Relaxed structures: P-1 Ca2V2O7(001) on P63/mmc MoSe2(0001)

2 cells of Ca2V2O7(001) on 10 of MoSe2(0001), with [100] along [11-20]; the film is strained by +4.4% and −0.4% in the plane and −0.8% along its normal. The learned potential PET-MAD placed the film on the substrate, for up to three pairs of terminations. DFT then relaxed up to 6 Å on each side of the interface, with the rest of the substrate held and the rest of the film rigid, and the same atoms of each slab alone.

The strained slab of P-1 Ca2V2O7(001) alone (24 Ca, 84 O and 24 V atoms), relaxed in r2SCAN+rVV10:
132
Lattice="-6.6199 0 0 -1.655 -14.3326 0 0 0 32" pbc="T T F"
O -5.013 -9.389 7.125
O -4.187 -2.223 7.125
O -1.506 -9.188 7.671
O -0.678 -2.022 7.671
O -4.467 -14.129 7.75
O -3.64 -6.962 7.75
Ca -4.889 -11.686 7.936
Ca -4.062 -4.52 7.936
O -2.648 -11.712 7.975
O -1.821 -4.545 7.975
Ca -2.198 -14.091 8.28
V -4.541 -8.339 8.311
Ca -1.37 -6.924 8.28
V -3.714 -1.173 8.311
V -1.908 -10.366 8.724
V -1.081 -3.199 8.723
O -6.88 -11.283 8.915
O -6.053 -4.117 8.915
O -5.92 -7.705 9.132
O -5.093 -0.538 9.132
O -3.553 -9.42 9.35
O -2.725 -2.254 9.35
O -4.864 -12.172 10.195
O -4.036 -5.005 10.194
O -2.619 -13.944 10.491
O -1.791 -6.777 10.491
O -1.556 -10.188 10.575
O -0.729 -3.022 10.575
V -6.615 -11.098 10.737
V -5.788 -3.932 10.737
V -3.925 -13.154 11.261
V -3.097 -5.988 11.261
O -5.697 -9.864 11.405
Ca -6.382 -7.568 11.437
O -4.87 -2.698 11.405
Ca -5.555 -0.401 11.437
O -7.029 -12.315 11.796
Ca -3.438 -9.638 11.826
O -6.202 -5.149 11.796
Ca -2.611 -2.472 11.827
O -4.054 -7.23 12.009
O -3.227 -0.064 12.009
O -3.331 -12.122 12.45
O -2.504 -4.955 12.45
O -1.551 -9.398 13.332
O -0.724 -2.232 13.332
O -7.48 -14.312 13.775
O -6.652 -7.145 13.775
Ca -1.467 -11.917 13.934
O -4.494 -9.235 13.944
Ca -0.64 -4.751 13.934
O -3.667 -2.069 13.944
Ca -5.098 -13.971 14.346
Ca -4.27 -6.805 14.346
O -5.829 -11.635 14.359
O -5.002 -4.469 14.359
V -7.584 -8.391 14.555
V -6.757 -1.225 14.555
V -4.947 -10.397 15.046
V -4.12 -3.231 15.046
O -3.371 -11.386 15.157
O -2.543 -4.219 15.157
O -2.25 -7.648 15.383
O -1.422 -0.481 15.383
O -6.605 -9.345 15.634
O -5.778 -2.179 15.634
O -7.957 -12.279 16.376
O -7.13 -5.113 16.376
O -5.69 -13.982 16.625
O -4.863 -6.816 16.625
O -4.572 -10.244 16.853
O -3.745 -3.078 16.853
V -2.999 -11.231 16.964
V -2.171 -4.064 16.964
V -6.978 -13.239 17.452
V -6.151 -6.072 17.452
O -2.117 -9.994 17.656
Ca -2.843 -7.653 17.662
O -1.29 -2.828 17.656
Ca -2.015 -0.487 17.662
O -3.45 -12.393 18.065
Ca -6.48 -9.713 18.076
O -2.623 -5.227 18.065
Ca -5.652 -2.547 18.076
O -7.081 -7.318 18.232
O -6.253 -0.152 18.232
O -6.396 -12.236 18.68
O -5.569 -5.069 18.68
O -4.616 -9.512 19.562
O -3.789 -2.345 19.562
O -3.065 -7.228 20.002
O -2.238 -0.062 20.002
Ca -4.516 -11.993 20.196
O -7.534 -9.314 20.208
Ca -3.689 -4.827 20.196
O -6.706 -2.147 20.208
Ca -8.187 -14.061 20.579
O -2.249 -11.758 20.602
Ca -7.36 -6.895 20.579
O -1.422 -4.591 20.602
V -4.023 -8.474 20.745
V -3.195 -1.308 20.745
V -1.331 -10.526 21.271
V -0.504 -3.36 21.271
O -6.395 -11.431 21.43
O -5.568 -4.265 21.43
O -5.329 -7.686 21.511
O -4.502 -0.52 21.511
O -3.081 -9.452 21.809
O -2.254 -2.286 21.809
O -4.409 -12.219 22.663
O -3.582 -5.053 22.663
O -2.022 -13.928 22.89
O -1.194 -6.761 22.89
O -7.678 -10.344 23.099
O -6.85 -3.178 23.099
V -6.035 -11.261 23.296
V -5.207 -4.095 23.296
V -3.408 -13.293 23.697
Ca -5.737 -7.537 23.72
V -2.58 -6.127 23.697
Ca -4.91 -0.37 23.72
O -5.295 -9.917 24.047
O -4.467 -2.751 24.047
Ca -3.046 -9.925 24.067
Ca -2.218 -2.758 24.067
O -6.449 -12.435 24.346
O -3.469 -7.509 24.267
O -5.621 -5.269 24.346
O -2.642 -0.343 24.267
O -2.942 -12.226 24.87
O -2.114 -5.06 24.87

The interface (24 Ca, 40 Mo, 84 O, 80 Se and 24 V atoms), relaxed in r2SCAN+rVV10:
252
Lattice="-6.6199 0 0 -1.655 -14.3326 0 0 0 60.48" pbc="T T F"
Se -6.615 -13.377 7.938
Se -3.305 -13.377 7.938
Se -4.96 -10.511 7.938
Se -1.65 -10.511 7.938
Se -6.615 -7.644 7.938
Se -3.305 -7.644 7.938
Se -4.96 -4.778 7.938
Se -1.65 -4.778 7.938
Se -6.615 -1.911 7.938
Se -3.305 -1.911 7.938
Mo -4.962 -12.422 9.592
Mo -1.652 -12.422 9.592
Mo -6.617 -9.556 9.592
Mo -3.307 -9.556 9.592
Mo -4.962 -6.689 9.592
Mo -1.652 -6.689 9.592
Mo -6.617 -3.823 9.592
Mo -3.307 -3.823 9.592
Mo -4.962 -0.956 9.592
Mo -1.652 -0.956 9.592
Se -6.617 -13.379 11.241
Se -3.308 -13.379 11.241
Se -4.963 -10.512 11.241
Se -1.653 -10.512 11.241
Se -6.617 -7.646 11.241
Se -3.307 -7.646 11.241
Se -4.962 -4.779 11.241
Se -1.653 -4.779 11.241
Se -6.617 -1.913 11.241
Se -3.307 -1.913 11.241
Se -4.965 -12.422 14.526
Se -1.655 -12.422 14.526
Se -6.62 -9.555 14.526
Se -3.31 -9.555 14.526
Se -4.965 -6.689 14.526
Se -1.655 -6.689 14.526
Se -6.62 -3.822 14.526
Se -3.31 -3.822 14.526
Se -4.965 -0.956 14.526
Se -1.655 -0.956 14.526
Mo -6.62 -13.377 16.185
Mo -3.31 -13.377 16.185
Mo -4.965 -10.511 16.185
Mo -1.655 -10.511 16.185
Mo -6.62 -7.644 16.185
Mo -3.31 -7.644 16.185
Mo -4.965 -4.777 16.185
Mo -1.655 -4.777 16.185
Mo -6.62 -1.911 16.185
Mo -3.31 -1.911 16.185
Se -4.965 -12.422 17.845
Se -1.655 -12.422 17.845
Se -6.62 -9.555 17.845
Se -3.31 -9.555 17.845
Se -4.965 -6.689 17.845
Se -1.655 -6.689 17.845
Se -6.62 -3.822 17.845
Se -3.31 -3.822 17.845
Se -4.965 -0.956 17.845
Se -1.655 -0.956 17.845
Se -6.62 -13.377 21.089
Se -3.31 -13.377 21.089
Se -4.965 -10.511 21.089
Se -1.655 -10.511 21.089
Se -6.62 -7.644 21.089
Se -3.31 -7.644 21.089
Se -4.965 -4.777 21.089
Se -1.655 -4.777 21.089
Se -6.62 -1.911 21.089
Se -3.31 -1.911 21.089
Mo -4.965 -12.422 22.748
Mo -1.655 -12.422 22.748
Mo -6.62 -9.555 22.748
Mo -3.31 -9.555 22.748
Mo -4.965 -6.689 22.748
Mo -1.655 -6.689 22.748
Mo -6.62 -3.822 22.748
Mo -3.31 -3.822 22.748
Mo -4.965 -0.956 22.748
Mo -1.655 -0.956 22.748
Se -6.62 -13.377 24.408
Se -3.31 -13.377 24.408
Se -4.965 -10.511 24.408
Se -1.655 -10.511 24.408
Se -6.62 -7.644 24.408
Se -3.31 -7.644 24.408
Se -4.965 -4.777 24.408
Se -1.655 -4.777 24.408
Se -6.62 -1.911 24.408
Se -3.31 -1.911 24.408
Se -4.931 -12.426 27.669
Se -1.627 -12.43 27.668
Se -6.587 -9.558 27.671
Se -3.276 -9.556 27.668
Se -4.94 -6.698 27.679
Se -1.626 -6.696 27.672
Se -6.587 -3.824 27.672
Se -3.286 -3.837 27.66
Se -4.942 -0.958 27.661
Se -1.624 -0.959 27.662
Mo -6.589 -13.38 29.321
Mo -3.281 -13.386 29.329
Mo -4.927 -10.515 29.324
Mo -1.624 -10.52 29.321
Mo -6.596 -7.65 29.337
Mo -3.28 -7.649 29.331
Mo -4.936 -4.784 29.33
Mo -1.627 -4.778 29.319
Mo -6.594 -1.913 29.329
Mo -3.283 -1.921 29.308
Se -4.935 -12.425 30.987
Se -1.621 -12.431 30.985
Se -6.588 -9.576 30.971
Se -3.269 -9.564 30.983
Se -4.937 -6.696 30.994
Se -1.633 -6.676 30.976
Se -6.591 -3.824 30.99
Se -3.278 -3.825 30.976
Se -4.924 -0.958 30.96
Se -1.646 -0.969 30.972
O -7.534 -8.031 33.518
O -0.117 -0.793 33.547
O -4.92 -9.413 33.867
O -4.115 -2.267 33.861
O -2.591 -11.122 34.392
O -1.775 -3.962 34.387
V -6.297 -8.322 34.511
V -5.48 -1.141 34.499
O -6.442 -13.96 35.015
V -3.877 -10.272 35.018
O -5.638 -6.789 35.024
V -3.059 -3.108 35.013
Ca -6.333 -4.517 35.241
Ca -7.157 -11.698 35.253
Ca -4.29 -13.869 35.718
O -6.914 -9.339 35.73
Ca -3.482 -6.7 35.729
O -6.092 -2.155 35.721
O -4.837 -11.489 35.835
O -4.016 -4.322 35.839
O -3.328 -9.113 36.139
O -2.503 -1.945 36.128
O -2.405 -13.712 37.095
O -1.587 -6.548 37.1
O -7.515 -11.416 37.566
O -6.691 -4.25 37.559
O -5.368 -13.489 37.734
Ca -1.473 -9.006 37.671
O -4.542 -6.319 37.739
Ca -0.647 -1.841 37.668
Ca -5.16 -11.077 38.139
Ca -4.336 -3.912 38.14
O -5.86 -8.783 38.236
O -5.033 -1.616 38.234
V -1.836 -12.671 38.315
V -1.01 -5.505 38.313
V -4.967 -7.509 38.832
V -4.138 -0.343 38.829
O -3.378 -8.46 38.923
O -2.55 -1.294 38.921
O -3.143 -11.932 39.123
O -2.314 -4.764 39.123
O -7.466 -13.59 39.403
O -6.638 -6.424 39.403
O -1.37 -9.358 40.145
O -0.543 -2.192 40.145
O -5.724 -11.061 40.394
O -4.896 -3.895 40.394
O -4.606 -7.323 40.622
O -3.778 -0.157 40.622
V -3.032 -8.31 40.732
V -2.205 -1.143 40.732
V -7.012 -10.318 41.22
V -6.184 -3.151 41.22
O -2.978 -14.239 41.424
Ca -3.704 -11.899 41.431
O -2.15 -7.073 41.424
Ca -2.876 -4.732 41.431
Ca -7.34 -13.959 41.844
O -3.484 -9.472 41.834
Ca -6.513 -6.792 41.844
O -2.656 -2.306 41.834
O -7.941 -11.563 42.001
O -7.114 -4.397 42.001
O -6.43 -9.315 42.448
O -5.602 -2.148 42.448
O -5.477 -13.757 43.331
O -4.649 -6.591 43.331
O -3.958 -11.505 43.774
O -3.131 -4.338 43.774
O -1.8 -13.594 43.942
Ca -4.566 -9.11 43.933
O -0.973 -6.428 43.942
Ca -3.738 -1.944 43.933
Ca -1.576 -11.164 44.345
Ca -0.749 -3.998 44.345
O -2.308 -8.828 44.357
O -1.48 -1.662 44.357
V -4.89 -12.751 44.553
V -4.063 -5.584 44.553
V -1.426 -7.59 45.044
V -0.598 -0.423 45.044
O -6.469 -8.578 45.155
O -5.642 -1.412 45.155
O -6.176 -12.007 45.381
O -5.348 -4.841 45.381
O -3.911 -13.704 45.632
O -3.083 -6.538 45.632
O -4.435 -9.472 46.374
O -3.608 -2.306 46.374
O -2.169 -11.175 46.623
O -1.341 -4.009 46.623
O -1.074 -7.452 46.861
O -0.246 -0.286 46.861
V -6.112 -8.403 46.952
V -5.284 -1.236 46.952
V -3.461 -10.43 47.444
V -2.633 -3.264 47.444
O -6.046 -14.311 47.579
Ca -6.749 -12.008 47.609
O -5.219 -7.145 47.579
Ca -5.921 -4.842 47.609
O -6.539 -9.603 48.029
O -5.712 -2.437 48.029
Ca -3.821 -14.104 48.158
O -4.397 -11.69 48.187
Ca -2.994 -6.938 48.158
O -3.57 -4.524 48.187
O -2.878 -9.41 48.671
O -2.05 -2.244 48.671
O -1.977 -14.01 49.671
O -1.149 -6.844 49.671
O -7.034 -11.636 49.896
O -6.207 -4.47 49.896
Ca -7.588 -9.269 50.042
Ca -6.761 -2.103 50.042
O -4.932 -13.798 50.166
O -4.105 -6.632 50.166
Ca -4.74 -11.393 50.492
Ca -3.913 -4.227 50.492
V -8.038 -12.805 50.737
V -7.21 -5.639 50.737
O -5.469 -9.143 50.847
O -4.641 -1.977 50.847
O -2.672 -11.876 51.315
O -1.845 -4.71 51.315
V -4.839 -7.59 51.382
V -4.011 -0.424 51.382
O -7.046 -13.629 51.928
O -6.219 -6.463 51.928
O -3.748 -7.844 52.524
O -2.921 -0.678 52.524

The strained slab of P-1 Ca2V2O7(001) alone (24 Ca, 84 O and 24 V atoms), relaxed in r2SCAN+rVV10:
132
Lattice="-6.6199 0 0 -1.655 -14.3326 0 0 0 33.6" pbc="T T F"
O -7.357 -8.064 7.176
O -6.532 -0.897 7.178
O -4.874 -9.446 7.755
O -4.047 -2.28 7.755
V -6.262 -8.325 8.311
V -5.434 -1.158 8.312
O -2.62 -11.187 8.358
O -1.791 -4.018 8.357
O -6.455 -13.945 8.851
V -3.883 -10.278 8.947
O -5.628 -6.779 8.851
V -3.055 -3.111 8.946
Ca -7.172 -11.686 9.172
Ca -6.343 -4.519 9.171
O -6.989 -9.295 9.522
O -6.16 -2.128 9.524
Ca -4.336 -13.835 9.643
Ca -3.509 -6.67 9.643
O -4.879 -11.46 9.776
O -4.049 -4.294 9.776
O -3.335 -9.091 10.041
O -2.507 -1.924 10.04
O -2.417 -13.689 10.996
O -1.591 -6.523 10.996
O -7.528 -11.394 11.481
Ca -1.472 -8.98 11.53
O -6.701 -4.228 11.48
Ca -0.645 -1.814 11.53
O -5.391 -13.477 11.645
O -4.563 -6.311 11.645
Ca -5.174 -11.072 12.063
O -5.867 -8.776 12.115
Ca -4.346 -3.906 12.063
O -5.04 -1.61 12.116
V -1.845 -12.659 12.223
V -1.018 -5.493 12.223
V -4.977 -7.509 12.732
V -4.15 -0.343 12.732
O -3.387 -8.452 12.822
O -2.559 -1.285 12.822
O -3.155 -11.932 13.035
O -2.328 -4.766 13.035
O -7.479 -13.591 13.307
O -6.651 -6.424 13.307
O -1.383 -9.358 14.049
O -0.556 -2.192 14.049
O -5.737 -11.061 14.298
O -4.909 -3.895 14.298
O -4.619 -7.323 14.526
O -3.791 -0.157 14.526
V -3.045 -8.31 14.636
V -2.218 -1.144 14.636
V -7.025 -10.318 15.125
V -6.197 -3.151 15.125
O -2.991 -14.24 15.329
Ca -3.717 -11.899 15.335
O -2.163 -7.073 15.329
Ca -2.889 -4.733 15.335
Ca -7.353 -13.959 15.748
O -3.497 -9.473 15.738
Ca -6.526 -6.793 15.748
O -2.669 -2.306 15.738
O -7.955 -11.564 15.905
O -7.127 -4.397 15.905
O -6.443 -9.315 16.352
O -5.615 -2.148 16.352
O -5.49 -13.757 17.235
O -4.662 -6.591 17.235
O -3.971 -11.505 17.678
O -3.144 -4.338 17.678
O -1.813 -13.594 17.846
Ca -4.579 -9.11 17.837
O -0.986 -6.428 17.846
Ca -3.751 -1.944 17.837
Ca -1.589 -11.164 18.249
Ca -0.762 -3.998 18.249
O -2.321 -8.828 18.262
O -1.493 -1.662 18.262
V -4.903 -12.751 18.457
V -4.076 -5.584 18.457
V -1.439 -7.59 18.949
V -0.611 -0.423 18.949
O -6.482 -8.579 19.059
O -5.655 -1.412 19.059
O -6.189 -12.007 19.286
O -5.361 -4.841 19.286
O -3.924 -13.704 19.537
O -3.096 -6.538 19.537
O -4.448 -9.472 20.279
O -3.621 -2.306 20.279
O -2.182 -11.175 20.528
O -1.354 -4.009 20.528
O -1.087 -7.452 20.765
O -0.259 -0.286 20.765
V -6.124 -8.403 20.857
V -5.297 -1.236 20.857
V -3.474 -10.43 21.349
V -2.646 -3.264 21.349
O -6.059 -14.311 21.483
Ca -6.762 -12.009 21.514
O -5.232 -7.145 21.483
Ca -5.934 -4.842 21.514
O -6.552 -9.603 21.933
O -5.725 -2.437 21.933
Ca -3.835 -14.104 22.063
O -4.41 -11.69 22.091
Ca -3.007 -6.938 22.063
O -3.583 -4.524 22.091
O -2.891 -9.41 22.575
O -2.063 -2.244 22.575
O -1.99 -14.01 23.575
O -1.162 -6.844 23.575
O -7.047 -11.636 23.8
O -6.22 -4.47 23.8
Ca -7.601 -9.269 23.946
Ca -6.774 -2.103 23.946
O -4.945 -13.798 24.07
O -4.118 -6.632 24.07
Ca -4.753 -11.393 24.396
Ca -3.926 -4.227 24.396
V -8.051 -12.805 24.641
V -7.223 -5.639 24.641
O -5.482 -9.143 24.751
O -4.654 -1.977 24.751
O -2.686 -11.876 25.219
O -1.858 -4.71 25.219
V -4.852 -7.59 25.286
V -4.024 -0.424 25.286
O -7.059 -13.63 25.833
O -6.232 -6.463 25.833
O -3.761 -7.845 26.429
O -2.934 -0.678 26.429
